Relaxed structures: amorphous SiO2/HfO2 with an oxide layer of 75% B and 25% Na

Each slab has the added oxide between SiO2 below and HfO2 above. Learned potentials melted, quenched and relaxed it. DFT then relaxed only its middle, for up to 12 steps.

A slab (B6Hf24Na2O106Si24), relaxed in r2SCAN:
162
Lattice="10.5 0 0 0 10.5 0 0 0 28" pbc="T T F"
O 4.816 9.271 5.008
O 5.303 1.534 5.135
O 2.946 6.941 5.231
O 7.318 10.379 5.219
O 1.127 8.597 5.322
O 5.71 4.229 5.435
Si 5.718 0.02 5.582
O 1.994 0.681 5.652
O 5.503 6.865 5.716
Si 4.252 7.87 5.724
O 0.053 6.23 5.799
O 7.854 5.862 5.934
Si 1.434 7.113 5.917
O 9.991 10.393 5.926
Si 5.011 2.874 6.017
O 3.381 3.003 5.982
O 0.699 2.908 6.092
Si 8.499 0.38 6.231
O 8.59 2.023 6.209
Si 6.28 5.552 6.223
Si 1.025 9.971 6.151
Si 2.096 2.129 6.408
Si 9.253 5.872 6.766
Si 9.8 2.844 6.939
O 5.594 0.103 7.205
O 3.852 8.416 7.191
O 9.397 4.352 7.305
O 1.685 7.072 7.537
O 5.571 2.79 7.561
O 1.512 9.627 7.681
O 8.112 10.235 7.675
O 6.005 5.307 7.824
O 2.183 1.842 8.012
O 9.069 6.907 8.03
Si 2.499 8.381 8.073
O 10.091 1.973 8.275
Si 6.66 10.375 8.387
Si 5.738 3.947 8.7
Si 1.024 2.296 9.055
O 1.441 3.876 9.246
O 6.367 8.972 9.173
O 4.232 4.157 9.322
O 6.746 1.011 9.543
Si 9.435 6.78 9.649
O 2.817 8.143 9.618
O 0.473 7.188 9.82
O 6.798 3.767 9.87
Si 2.812 4.173 10.106
O 9.238 5.259 10.179
O 1.025 1.553 10.459
Si 1.904 7.139 10.549
O 2.569 5.685 10.676
Si 6.15 8.748 10.763
O 8.751 7.75 10.857
O 6.166 7.091 11.006
Si 7.188 0.967 11.112
Na 0.228 9.909 11.13
O 2.888 3.03 11.23
O 4.758 9.249 11.309
O 8.751 1.367 11.367
Si 6.527 3.754 11.477
O 7.125 9.879 11.536
O 2.629 0.217 11.718
Si 9.301 4.798 11.738
O 6.305 2.169 11.831
O 5.429 4.912 11.832
B 5.384 6.278 11.781
Si 2.074 1.741 11.908
O 1.774 7.919 11.938
O 10.26 3.53 11.99
O 7.847 4.294 12.214
Si 9.71 2.061 12.486
Si 8.89 7.512 12.523
Hf 3.271 9.101 12.512
O 9.722 6.101 12.615
O 4.405 6.908 12.565
O 0.532 1.169 12.76
O 9.757 8.741 13.184
O 7.549 7.345 13.43
O 2.609 2.12 13.464
O 8.917 2.157 13.876
B 4.12 6.764 13.906
O 3.297 10.054 14.337
O 3.299 7.749 14.386
B 9.772 9.214 14.511
O 4.789 5.856 14.637
Hf 1.684 1.042 14.778
O 0.409 9.791 15.025
B 9.488 2.556 15.081
O 5.32 8.837 15.204
B 3.749 8.983 15.181
O 0.369 2.551 15.277
Hf 6.931 7.776 15.309
O 8.612 9.064 15.272
O 8.695 2.897 16.086
B 4.787 5.865 16.051
Na 1.751 4.374 16.398
O 6.068 6.17 16.508
O 3.374 9.082 16.532
O 2.379 0.937 16.647
O 3.655 5.752 16.745
O 6.612 0.473 17.009
O 10.094 0.713 17.296
O 10.175 4.987 17.344
O 7.023 8.353 17.326
Hf 1.172 9.687 17.404
Hf 8.51 10.036 17.396
Hf 5.165 9.527 17.471
Hf 9.844 2.975 17.747
O 9.846 8.529 17.743
O 1.65 7.77 17.988
O 4.703 2.626 18.253
O 1.381 2.906 18.273
Hf 10.302 6.574 18.514
Hf 2.908 1.764 18.563
Hf 6.484 1.776 18.642
Hf 3.166 6.59 18.623
Hf 6.459 6.646 18.635
O 4.8 7.949 18.623
O 8.113 2.904 18.676
O 1.702 0.038 19.038
O 4.808 0.193 19.007
O 8.328 6.046 18.987
O 8.002 0.114 19.14
O 4.931 5.468 19.105
O 1.492 5.561 19.138
O 3.102 1.475 20.714
O 6.597 1.471 20.715
O 10.102 1.47 20.72
O 3.104 6.725 20.722
O 6.599 6.721 20.724
O 10.099 6.721 20.724
O 3.096 4.198 20.916
O 6.598 4.197 20.916
O 10.102 4.194 20.915
O 3.098 9.449 20.919
O 6.6 9.444 20.914
O 10.099 9.445 20.911
Hf 1.348 0.061 21.201
Hf 4.85 0.059 21.202
Hf 8.349 0.06 21.201
Hf 1.349 5.309 21.209
Hf 4.848 5.311 21.209
Hf 8.351 5.311 21.207
Hf 3.098 2.722 22.301
Hf 6.597 2.724 22.299
Hf 10.1 2.724 22.302
Hf 3.099 7.975 22.306
Hf 6.6 7.973 22.306
Hf 10.1 7.977 22.303
O 1.357 1.429 22.674
O 4.851 1.429 22.674
O 8.342 1.432 22.671
O 1.347 3.869 22.734
O 4.845 3.869 22.73
O 8.351 3.871 22.727
O 1.355 6.681 22.678
O 4.849 6.678 22.684
O 8.351 6.681 22.68
O 1.345 9.122 22.728
O 4.85 9.118 22.727
O 8.35 9.122 22.727

A slab (B6Hf24Na2O106Si24), relaxed in r2SCAN:
162
Lattice="10.5 0 0 0 10.5 0 0 0 29" pbc="T T F"
O 3.835 1.949 5.489
O 5.42 7.312 5.487
O 7.179 9.641 5.649
O 4.566 9.791 5.571
O 4.214 4.76 5.735
O 2.009 0.063 5.922
O 2.869 7.014 6.026
O 0.617 8.298 5.979
O 9.753 10.49 5.98
Si 3.579 0.453 6.131
O 0.619 5.64 6.114
Si 5.799 8.831 6.053
Si 4.319 6.324 6.231
O 7.817 1.751 6.338
Si 3.627 3.347 6.334
Si 8.202 0.136 6.461
O 2.006 3.444 6.512
Si 0.658 9.84 6.476
O 9.778 3.491 6.622
Si 1.352 7.005 6.575
Si 0.667 4.243 6.945
Si 8.435 2.931 7.322
O 5.976 8.555 7.646
O 3.978 0.544 7.71
O 4.425 3.103 7.73
O 7.401 4.099 7.845
O 4.625 6.351 7.833
O 0.725 9.852 8.085
O 8.092 10.269 8.055
O 1.272 7.04 8.208
O 0.771 4.534 8.543
Si 4.677 1.736 8.568
O 8.822 2.155 8.689
Si 5.634 7.336 8.659
O 6.238 1.427 8.892
Si 7.788 0.97 9.104
O 6.863 6.361 9.109
Si 7.122 4.779 9.301
Si 1.256 5.86 9.351
Si 0.722 10.114 9.69
O 4.974 7.964 9.967
O 4.055 1.723 10.053
O 5.837 4.155 10.094
O 2.687 5.57 10.099
O 2.238 10.041 10.25
O 8.399 4.494 10.267
O 0.073 0.997 10.368
O 0.243 6.181 10.55
O 10.376 8.982 10.496
O 7.989 0.582 10.617
Si 9.31 1.041 11.425
O 5.543 10.297 11.419
Si 4.65 1.161 11.458
Si 4.796 7.869 11.562
Si 5.589 3.804 11.671
Si 3.16 5.416 11.653
Si 8.506 4.089 11.835
Si 2.582 9.934 11.85
O 5.702 2.235 12.032
O 8.972 2.515 12.048
O 3.988 4.045 11.97
O 4.444 6.358 11.973
O 3.501 8.647 12.06
Si 10.354 9.081 12.145
Si 0.211 6.126 12.185
O 3.336 0.784 12.319
O 6.975 4.335 12.435
O 6.111 8.291 12.435
B 6.128 9.674 12.516
O 9.393 10.347 12.531
O 9.634 4.971 12.568
O 1.809 5.741 12.565
O 10.068 7.566 12.6
O 1.275 9.601 12.694
O 6.595 10.34 13.578
Na 7.359 1.935 14.033
O 0.345 6.38 14.763
O 5.268 2.302 15.045
O 2.821 4.068 14.965
Na 6.205 6.839 14.976
B 6.538 10.025 14.986
O 0.375 0.323 15.22
B 9.914 7.273 15.219
O 10.249 8.615 15.195
O 2.733 0.81 15.26
Hf 2.193 5.851 15.374
O 3.726 7.071 15.363
O 5.597 9.153 15.391
B 1.451 1.052 15.634
O 7.478 0.207 15.693
O 8.689 6.909 15.688
O 7.285 3.436 15.755
B 5.968 3.094 15.905
B 10.402 9.747 15.918
Hf 3.452 2.561 16.041
O 1.264 2.147 16.482
Hf 3.986 8.644 16.651
O 5.144 3.588 16.96
O 2.091 8.873 17.112
O 1.795 5.603 17.216
O 10.067 9.905 17.268
O 6.911 5.54 17.351
Hf 8.119 0.388 17.618
O 7.519 8.838 17.579
Hf 8.004 3.638 17.676
Hf 8.325 6.959 17.675
O 6.78 1.893 17.79
O 9.438 2.062 18.037
O 4.738 10.043 17.961
O 3.274 2.045 18.052
O 9.427 5.045 18.052
O 4.787 7.389 18.068
Hf 1.042 2.05 18.536
O 10.033 7.461 18.576
Hf 0.959 8.926 18.71
Hf 0.72 5.664 18.848
Hf 5.07 2.447 18.896
Hf 5.566 5.597 18.884
Hf 6.014 8.967 18.947
O 1.516 0.29 19.336
O 1.415 3.795 19.341
O 4.309 4.157 19.342
O 7.226 0.064 19.42
O 6.904 3.906 19.35
O 7.021 7.122 19.419
O 1.898 7.286 19.427
O 0.535 2.04 21.023
O 5.781 2.055 21.022
O 0.539 5.543 21.024
O 5.784 5.545 21.022
O 0.532 9.048 21.017
O 5.783 9.043 21.015
O 3.06 2.05 21.221
O 8.309 2.049 21.216
O 3.062 5.547 21.217
O 8.314 5.543 21.211
O 3.06 9.048 21.21
O 8.306 9.045 21.221
Hf 1.944 0.297 21.503
Hf 7.197 0.297 21.503
Hf 1.947 3.798 21.509
Hf 7.193 3.798 21.506
Hf 1.947 7.298 21.501
Hf 7.196 7.292 21.503
Hf 4.53 2.049 22.607
Hf 9.781 2.045 22.605
Hf 4.532 5.548 22.607
Hf 9.78 5.543 22.604
Hf 4.53 9.047 22.598
Hf 9.783 9.044 22.602
O 0.574 0.292 22.977
O 3.383 0.296 23.029
O 5.823 0.299 22.97
O 8.634 0.298 23.03
O 0.573 3.793 22.979
O 3.383 3.801 23.038
O 5.824 3.8 22.981
O 8.633 3.798 23.033
O 0.574 7.299 22.971
O 3.383 7.301 23.028
O 5.824 7.298 22.974
O 8.634 7.29 23.03

A slab (B6Hf24Na2O106Si24), relaxed in r2SCAN:
162
Lattice="10.5 0 0 0 10.5 0 0 0 29" pbc="T T F"
O 3.696 0.195 5.47
O 1.957 2.213 5.508
O 0.95 10.071 5.557
O 6.264 9.827 5.671
O 7.103 7.134 5.844
Si 2.177 0.62 5.931
O 6.562 4.452 5.938
O 9.173 5.46 5.934
O 8.821 9.131 5.853
O 1.336 4.87 6.024
O 0.394 7.495 6.185
Si 5.102 0.3 6.327
O 3.919 3.954 6.283
Si 7.304 8.705 6.298
Si 10.387 9.056 6.341
O 5.554 1.892 6.447
Si 2.313 3.588 6.374
Si 7.601 5.665 6.381
Si 0.138 5.901 6.535
Si 5.445 3.518 6.741
O 2.238 0.575 7.539
O 4.855 10.169 7.811
O 2.057 3.175 7.922
O 6.982 8.707 7.912
O 10.259 9.547 7.884
O 7.612 5.646 8.003
O 0.058 5.784 8.149
O 5.776 3.847 8.331
Si 1.889 1.726 8.606
O 4.657 7.613 8.716
Si 5.565 8.991 8.677
O 0.335 1.472 9.003
Si 6.919 4.729 9.135
O 2.075 7.047 9.243
Si 10.296 10.442 9.213
Si 0.828 6.044 9.551
O 2.985 1.416 9.702
O 8.04 3.793 9.826
Si 3.624 6.917 9.757
O 3.868 5.301 9.897
Na 8.152 7.891 9.911
O 8.842 10.49 9.943
O 5.877 9.35 10.223
O 0.842 9.774 10.246
O 1.414 4.696 10.273
O 6.492 5.823 10.295
O 10.185 6.703 10.529
Si 2.889 4.542 10.985
O 3.782 7.584 11.222
Si 3.275 1.506 11.286
Si 8.408 3.636 11.427
Si 8.665 0.54 11.516
O 3.365 3.101 11.471
O 4.658 0.756 11.576
O 8.786 2.12 11.614
Si 5.719 10.038 11.753
Si 0.959 10.155 11.837
O 9.654 4.548 11.91
O 7.23 0.084 11.997
O 1.976 0.899 12.03
Si 6.735 5.766 11.954
Si 9.724 6.159 12.041
O 8.134 6.661 12.146
O 7.103 4.209 12.218
O 2.964 5.4 12.329
O 9.933 10.453 12.324
Si 3.856 6.725 12.626
O 1.516 8.891 12.57
O 5.441 6.284 12.747
O 5.401 9.14 13.015
O 0.309 6.683 13.082
Si 1.387 7.791 13.734
O 2.972 7.329 13.839
O 6.391 3.084 14.899
O 8.568 2.113 15
B 7.744 3.205 15.009
Hf 5.979 8.969 15.004
O 8.212 4.499 15.12
O 0.802 8.352 15.066
O 7.885 8.926 15.348
O 3.708 2.255 15.403
O 5.496 7.155 15.417
B 9.448 4.924 15.624
O 9.533 6.31 15.771
O 1.478 1.7 15.871
O 10.443 4.056 15.894
Hf 9.582 8.237 16.087
Hf 10.076 1.878 16.29
B 2.676 2.142 16.289
Hf 5.059 3.392 16.291
O 4.892 9.825 16.327
O 4.432 5.284 16.395
B 4.947 6.553 16.527
Na 1.933 4.926 16.707
O 10.187 10.33 16.995
O 2.924 2.711 17.563
O 4.929 7.226 17.711
O 6.028 2.716 17.798
O 9.607 2.537 18.017
O 9.91 7.967 18.016
O 2.511 8.202 18.127
O 2.551 0.187 18.165
Hf 4.248 9.475 18.193
Hf 0.914 9.53 18.511
O 6.34 9.08 18.693
O 1.971 5.21 18.905
O 7.635 6.165 19.293
O 7.715 0.426 19.411
O 4.601 0.63 19.383
B 7.365 9.589 19.391
Hf 2.747 1.804 19.472
B 0.921 4.541 19.46
O 10.255 5.204 19.541
Hf 6.02 2.077 19.637
Hf 5.915 7.035 19.619
Hf 9.363 1.671 19.716
Hf 2.779 6.905 19.713
Hf 9.393 6.936 19.675
O 0.646 0.597 19.759
O 1.044 3.257 20.01
O 4.437 5.846 19.955
O 4.29 3.013 20.145
O 0.839 8.177 20.146
O 4.258 8.42 20.106
O 7.838 2.944 20.201
O 8.054 8.664 20.168
O 2.587 1.928 21.795
O 6.091 1.929 21.796
O 9.59 1.928 21.797
O 2.594 7.179 21.796
O 6.096 7.178 21.792
O 9.592 7.177 21.794
O 2.595 4.456 21.995
O 6.097 4.457 21.992
O 9.595 4.456 21.994
O 2.594 9.707 21.99
O 6.093 9.706 21.987
O 9.594 9.706 21.99
Hf 0.843 3.344 22.281
Hf 4.347 3.346 22.28
Hf 7.844 3.344 22.282
Hf 0.844 8.595 22.277
Hf 4.343 8.595 22.275
Hf 7.844 8.594 22.275
Hf 2.593 0.682 23.38
Hf 6.092 0.679 23.379
Hf 9.592 0.681 23.38
Hf 2.595 5.93 23.382
Hf 6.097 5.933 23.38
Hf 9.594 5.93 23.382
O 4.347 7.226 23.749
O 0.841 1.976 23.754
O 4.341 1.977 23.752
O 7.842 1.977 23.756
O 0.844 4.784 23.809
O 4.348 4.786 23.806
O 7.845 4.787 23.806
O 0.845 7.225 23.75
O 7.844 7.229 23.753
O 0.843 10.035 23.802
O 4.344 10.034 23.803
O 7.841 10.036 23.799

A slab (B6Hf24Na2O106Si24), relaxed in r2SCAN:
162
Lattice="10.5 0 0 0 10.5 0 0 0 29" pbc="T T F"
O 6.327 1.685 5.538
O 8.274 3.358 5.457
O 5.627 4.313 5.772
O 10.084 5.055 5.866
O 4.597 10.316 5.898
O 1.891 0.118 5.997
Si 6.782 3.162 6.028
O 0.167 2.249 6.171
Si 9.652 3.538 6.312
O 1.067 7.062 6.319
O 9.02 7.674 6.338
O 9.786 10.264 6.298
O 7.184 9.766 6.4
Si 5.993 0.391 6.466
O 3.271 8.268 6.538
O 3.303 5.57 6.613
Si 3.222 9.884 6.618
Si 0.534 0.724 6.7
Si 10.114 6.482 6.676
Si 8.67 9.215 6.829
Si 4.653 4.762 7.038
Si 2.508 6.942 7.03
O 6.888 3.154 7.657
O 4.352 3.371 7.874
O 9.363 3.619 7.896
O 5.704 0.952 7.99
O 5.41 5.811 8.004
O 3.261 10.345 8.17
O 0.81 0.624 8.33
O 9.987 6.098 8.268
O 8.748 9.251 8.45
Si 5.638 2.513 8.463
O 2.224 7.022 8.623
Si 9.175 4.836 8.934
O 6.569 7.898 8.948
Si 2.168 0.381 9.22
O 7.698 5.417 9.198
Si 6.348 6.304 9.203
O 2.7 1.915 9.594
Si 7.716 8.824 9.664
O 2.992 4.66 9.799
O 5.923 2.744 9.996
Si 2.345 6.16 10.01
O 9.552 4.151 10.342
Si 2.766 3.208 10.543
O 6.935 9.963 10.569
O 2.039 10.136 10.65
O 0.895 5.845 10.651
O 5.716 6.053 10.656
O 8.531 7.959 10.761
O 4.363 10.417 10.868
O 3.167 7.003 11.136
Si 0.274 4.482 11.314
O 1.38 3.315 11.361
B 3.131 10.304 11.482
Si 5.562 2.83 11.552
O 3.961 3.01 11.649
Si 5.802 10.412 11.641
O 6.114 1.439 12.198
Si 6.112 5.649 12.171
O 6.377 4.03 12.27
Si 8.528 7.662 12.361
O 7.431 6.467 12.641
Si 3.358 6.712 12.739
O 10.282 4.816 12.807
O 10.046 7.341 12.811
O 3.031 10.381 12.845
O 4.733 5.88 12.991
O 5.521 9.559 12.997
O 8.134 9.024 13.143
O 1.988 6.036 13.254
O 9.909 2.244 13.465
Si 0.388 6.144 13.501
O 3.503 8.009 13.638
Na 7.779 2.086 13.846
Si 4.072 9.491 13.81
B 0.028 2.743 14.414
B 8.138 9.338 14.475
O 8.696 0.086 14.821
O 0.086 6.156 15.04
Na 2.26 1.077 15.314
O 7.069 3.799 15.311
B 5.803 3.866 15.34
O 4.026 9.926 15.319
O 0.719 3.156 15.415
O 4.537 3.856 15.43
O 7.698 8.563 15.466
O 0.421 10.154 15.693
B 9.625 10.402 15.829
B 0.371 6.47 16.325
O 10.159 7.498 16.921
O 1.348 5.732 17.001
O 9.216 2.54 17.212
O 5.65 7.916 17.232
O 9.163 10.261 17.179
O 9.257 5.067 17.341
O 2.373 8.065 17.259
O 5.846 10.441 17.303
O 2.363 0.126 17.433
O 5.894 2.603 17.363
O 2.392 3.02 17.418
O 5.88 5.141 17.413
Hf 7.308 9.083 17.38
Hf 0.426 3.766 17.47
Hf 4.067 9.232 17.519
Hf 4.259 3.77 17.621
Hf 0.776 9.218 17.586
Hf 7.588 3.836 17.659
O 7.723 7.597 18.682
Hf 9.256 1.222 18.822
Hf 9.427 6.452 18.832
Hf 2.258 6.615 18.825
Hf 5.789 6.568 18.782
Hf 5.875 1.218 18.864
Hf 2.344 1.449 18.895
O 0.498 2.387 18.987
O 4.153 2.409 19.137
O 3.91 5.151 19.104
O 4.03 7.678 19.064
O 7.609 2.411 19.163
O 0.586 7.719 19.181
O 7.587 10.333 19.224
O 0.483 10.392 19.235
O 0.59 5.072 19.275
O 7.601 5.13 19.304
O 4.126 10.378 19.266
O 2.316 1.002 20.93
O 5.817 1.006 20.932
O 9.307 1.007 20.931
O 2.316 6.253 20.935
O 5.817 6.258 20.936
O 9.309 6.258 20.937
O 2.319 3.727 21.126
O 5.821 3.729 21.131
O 9.319 3.731 21.129
O 2.318 8.976 21.128
O 5.819 8.979 21.132
O 9.317 8.979 21.129
Hf 0.569 4.842 21.417
Hf 4.069 4.843 21.417
Hf 7.569 4.847 21.42
Hf 0.569 10.091 21.413
Hf 4.07 10.092 21.414
Hf 7.568 10.096 21.417
Hf 2.319 2.255 22.513
Hf 5.82 2.256 22.517
Hf 9.318 2.257 22.515
Hf 2.319 7.506 22.518
Hf 5.82 7.507 22.521
Hf 9.317 7.508 22.52
O 0.566 0.961 22.883
O 4.068 0.961 22.886
O 7.567 0.963 22.893
O 0.57 3.402 22.942
O 4.068 3.402 22.943
O 7.57 3.404 22.944
O 0.567 6.212 22.888
O 4.069 6.211 22.891
O 7.566 6.214 22.899
O 0.569 8.654 22.943
O 4.068 8.654 22.945
O 7.57 8.655 22.946

A slab (B6Hf24Na2O106Si24), relaxed in r2SCAN:
162
Lattice="10.5 0 0 0 10.5 0 0 0 29" pbc="T T F"
O 10.432 10.447 5.27
O 2.629 0.649 5.371
O 0.204 5.222 5.368
O 7.85 9.579 5.394
O 0.784 2.546 5.549
O 2.8 4.302 5.488
O 5.471 4.987 5.6
O 8.093 5.905 5.559
O 9.876 7.841 5.722
O 6.049 7.687 5.753
O 5.212 10.276 5.767
Si 1.084 0.961 5.852
Si 1.238 4.073 5.949
Si 9.383 9.387 5.963
O 4.524 2.376 6.083
Si 6.55 6.152 6.066
Si 9.622 6.257 6.069
Si 4.026 0.804 6.24
Si 4.257 4.004 6.183
Si 6.425 9.243 6.151
O 1.032 0.646 7.439
O 1.184 4.244 7.561
O 9.28 9.691 7.569
O 4.113 4.438 7.74
O 6.723 6.075 7.661
O 9.85 6.064 7.687
O 3.598 0.367 7.773
O 6.734 9.429 7.753
Si 8.024 10.09 8.517
Si 2.177 0.593 8.562
O 7.815 1.216 8.607
Si 0.467 5.274 8.581
O 5.628 2.714 8.887
Si 4.765 4.029 9.194
O 1.509 6.301 9.334
Si 6.506 6.46 9.257
O 2.186 1.944 9.402
O 1.707 9.794 9.441
Si 6.849 1.975 9.656
O 5.355 7.522 9.687
O 10.396 4.348 9.805
O 5.823 5.087 9.805
O 8.106 9.622 9.958
O 7.777 7.026 10.193
O 3.749 3.649 10.434
O 7.617 3.11 10.528
O 6.375 0.839 10.724
Si 2.772 2.379 10.819
O 9.987 8.269 10.807
Si 0.825 9.346 10.795
Si 1.919 6.648 10.885
Si 8.396 8.409 10.914
O 3.505 6.408 11.229
Si 4.788 7.449 11.227
Si 0.334 4.154 11.355
O 1.797 8.157 11.372
O 4.48 9.017 11.466
O 0.487 0.129 11.582
O 3.565 1.18 11.562
O 1.543 3.063 11.68
O 1.072 5.559 11.806
Si 7.936 3.246 12.106
Si 6.979 0.318 12.161
O 9.521 3.686 12.195
O 7.738 9.31 12.216
O 5.846 6.758 12.288
Si 4.186 10.358 12.334
O 7.854 1.662 12.68
O 6.959 4.325 12.849
O 5.619 0.237 13.036
Na 3.04 4.754 13.036
Na 10.115 1.234 13.063
Si 6.195 5.679 13.495
O 3.155 9.958 13.475
O 4.802 5.373 14.273
O 10.47 7.111 14.36
O 0.267 4.744 14.562
B 0.78 6.042 14.599
O 7.208 6.284 14.637
O 4.13 8.123 14.733
B 3.456 9.314 14.652
O 0.092 2.427 14.877
O 2.097 6.208 14.89
O 0.248 0.07 15.014
B 0.841 3.586 15.023
Hf 10.079 8.696 15.468
O 8.323 9.583 15.519
B 0.357 1.264 15.599
O 2.08 3.471 15.569
O 2.983 9.948 15.736
Hf 3.822 6.487 15.802
Hf 7.356 6.526 16.574
O 5.818 0.795 16.944
O 0.673 1.439 16.943
O 5.438 5.722 16.958
O 9.167 7.398 16.977
O 0.845 8.631 17.034
O 6.54 8.296 17.127
Hf 7.432 10.2 17.139
Hf 2.379 3.108 17.523
O 3.656 7.905 17.464
O 3.131 1.262 17.647
O 8.386 1.572 17.591
O 2.748 5.348 17.554
Hf 2.558 9.726 17.587
O 0.472 4.875 17.684
O 7.766 4.868 17.8
B 1.538 5.7 18.044
O 4.235 3.321 18.414
B 7.934 2.432 18.546
O 9.116 9.89 18.486
Hf 4.934 1.26 18.612
Hf 10.253 1.167 18.721
Hf 5.767 4.643 18.676
Hf 10.149 8.179 18.682
Hf 5.225 8.285 18.663
O 6.648 2.702 18.883
Hf 9.445 4.908 18.987
O 1.264 6.674 19.001
O 4.015 9.926 19.002
O 6.492 10.059 19.133
O 1.24 2.742 19.155
O 1.093 10.058 19.152
O 8.996 2.877 19.324
O 6.261 6.565 19.283
O 9 6.698 19.57
O 5.266 4.808 20.741
O 5.24 8.311 20.711
O 10.466 1.155 20.826
O 0.054 4.758 20.764
O 0.042 8.301 20.84
O 5.329 1.347 20.932
O 2.594 4.851 20.934
O 2.517 8.313 20.875
O 2.534 1.195 21.02
Hf 1.694 3.059 21.162
O 7.789 4.552 21.224
Hf 1.487 6.513 21.18
Hf 1.405 10.009 21.244
Hf 6.521 10.008 21.168
Hf 6.73 6.378 21.351
O 7.765 8.403 21.395
O 7.84 0.919 21.82
Hf 6.641 2.857 22.31
Hf 4.004 8.286 22.289
Hf 9.368 4.737 22.408
Hf 4.123 4.987 22.443
Hf 9.426 8.079 22.446
Hf 4.056 1.1 22.542
Hf 9.601 1.4 22.541
O 3.28 3.064 22.612
O 0.364 3.063 22.687
O 0.174 6.489 22.75
O 5.353 6.816 22.725
O 5.299 9.823 22.738
O 2.861 6.604 22.779
O 8.234 6.429 22.869
O 2.749 9.946 22.851
O 10.272 9.974 22.894
O 8.451 3.009 23.25
O 5.812 4.342 23.229
O 5.582 1.79 23.549

A slab (B6Hf24Na2O106Si24), relaxed in r2SCAN:
162
Lattice="10.5 0 0 0 10.5 0 0 0 28" pbc="T T F"
O 8.019 7.15 5.046
O 6.321 9.27 5.152
O 5.318 6.712 5.298
O 4.869 4.063 5.439
O 8.17 0.663 5.501
Si 6.573 7.713 5.624
O 5.598 1.404 5.673
O 0.346 6.641 5.693
Si 6.651 0.181 5.938
O 3.066 2.214 5.851
O 2.818 5.676 5.944
Si 4.449 5.534 6.039
O 0.367 1.914 6.089
Si 9.285 6.987 6.085
Si 4.62 2.615 6.171
O 8.524 3.012 6.27
Si 9.27 1.555 6.367
O 1.88 10.378 6.416
Si 1.857 1.486 6.648
Si 1.638 6.504 6.695
O 9.398 8.479 6.737
O 8.886 5.684 6.967
O 2.342 7.92 7.015
O 6.735 7.722 7.244
Si 8.494 4.187 7.383
O 6.513 10.289 7.536
O 4.791 5.529 7.634
Si 1.972 9.331 7.65
O 9.37 0.597 7.69
O 4.869 2.918 7.773
Si 9.541 9.507 7.993
O 7.057 4.287 8.084
O 2.27 1.735 8.236
O 1.124 5.967 8.162
O 9.59 3.572 8.411
Si 5.484 4.293 8.428
Si 6.81 8.898 8.354
O 0.569 9.319 8.486
O 3.149 9.835 8.642
O 8.325 9.065 8.971
Si 3.071 0.81 9.351
O 5.815 8.631 9.582
O 4.485 1.454 9.842
Si 0.812 6.07 9.766
Si 9.89 3.484 9.954
O 5.164 4.071 10.015
O 9.984 6.933 10.192
O 0.517 4.575 10.321
O 10.453 2.044 10.397
O 2.179 6.607 10.447
O 8.389 3.611 10.575
O 2.368 0.6 10.784
Si 4.883 2.66 10.842
O 7.357 7.135 11.08
Si 5.99 8.039 11.089
O 4.598 7.201 11.409
Si 8.961 7.021 11.496
O 6.306 2.3 11.597
Si 2.976 7.244 11.702
Si 7.787 2.937 11.892
O 3.646 2.984 11.863
O 2.37 8.732 11.911
Si 0.045 1.696 11.977
Si 1.964 10.267 12.097
O 0.354 0.114 12.176
O 9.083 5.56 12.21
O 6.13 9.244 12.152
O 9.014 2.015 12.533
O 9.405 8.155 12.527
O 1.294 2.581 12.575
B 2.627 2.872 12.851
Na 4.785 5.064 12.952
O 7.502 4.013 13.072
O 2.709 6.4 13.059
B 8.355 5.106 13.275
B 6.833 9.127 13.356
O 2.581 0.318 13.504
O 7.719 10.099 13.709
O 3.006 3.205 14.11
O 6.719 7.98 14.084
Hf 9.389 9.081 14.322
O 8.453 5.657 14.471
Na 7.386 1.708 14.587
O 5.708 5.499 14.865
Hf 2.087 6.97 14.913
O 0.357 10.302 14.862
O 0.221 7.57 15.049
Si 1.971 10.334 14.986
O 2.585 8.844 15.148
O 5.197 1.544 15.54
Hf 7.257 6.719 15.587
O 3.877 6.766 15.835
Hf 3.599 2.591 15.911
B 4.87 5.653 15.957
O 8.574 8.33 15.999
O 2.448 0.774 16.235
O 7.777 0.5 16.424
O 4.275 4.474 16.559
O 1.448 6.176 16.759
O 9.998 2.065 16.859
O 8.729 6.084 17.02
O 1.699 3.272 17.059
O 5.73 6.283 17.078
Hf 10.228 7.446 17.108
Hf 6.013 0.655 17.26
B 0.36 2.961 17.371
O 5.318 9.327 17.408
Hf 4.128 7.791 17.584
O 10.338 9.417 17.817
O 4.837 2.361 17.86
Hf 9.028 0.598 17.979
O 2.468 8.684 18.041
O 7.104 3.743 18.076
O 10.439 3.87 18.361
Hf 5.415 4.724 18.525
Hf 1.765 5.007 18.45
Hf 1.656 10.388 18.532
Hf 8.574 4.898 18.61
B 3.763 2.432 18.687
O 7.233 0.962 18.879
O 3.609 6.251 18.881
O 0.092 6.361 18.936
O 3.179 1.222 18.981
O 0.179 1.137 19.075
O 3.418 3.684 19.067
O 6.967 6.044 19.142
O 1.767 5.025 20.662
O 5.262 5.027 20.664
O 8.772 5.029 20.664
O 1.762 10.276 20.657
O 5.272 10.277 20.658
O 8.767 10.279 20.657
O 1.771 2.305 20.845
O 5.265 2.305 20.85
O 8.768 2.304 20.85
O 1.768 7.551 20.855
O 5.267 7.553 20.852
O 8.765 7.554 20.853
Hf 0.019 1.185 21.137
Hf 3.517 1.187 21.136
Hf 7.017 1.188 21.138
Hf 0.016 6.435 21.147
Hf 3.517 6.434 21.147
Hf 7.016 6.437 21.144
Hf 1.77 3.769 22.243
Hf 5.266 3.77 22.245
Hf 8.77 3.77 22.243
Hf 1.767 9.02 22.241
Hf 5.268 9.022 22.241
Hf 8.767 9.025 22.242
O 0.022 5.063 22.621
O 3.513 5.061 22.621
O 7.017 5.064 22.615
O 0.016 10.315 22.612
O 3.515 10.311 22.604
O 7.019 10.317 22.613
O 0.021 2.62 22.664
O 3.517 2.617 22.67
O 7.017 2.623 22.666
O 0.015 7.873 22.67
O 3.519 7.871 22.673
O 7.016 7.874 22.67
